Relaxed surfaces of SeGaSi (R-3m)

Miller indices refer to the conventional cell with roughly a = 3.8 Å, c = 32.9 Å. A slab's termination, or an adsorbate's site, needn't be the most stable one. Unless it was free, the lattice is the bulk crystal's, which may come from another functional.

A (0001) slab (2 Ga, 2 Se and 2 Si atoms), relaxed in r2SCAN+D4:
6
Lattice="3.7998 0 0 -1.8999 3.2908 0 0 0 21.7582" pbc="T T F"
Se 0 0 6.971
Ga 1.9 1.097 8.1
Si 1.9 1.097 10.488
Si 0 2.194 11.27
Ga 0 2.194 13.658
Se 0 0 14.787
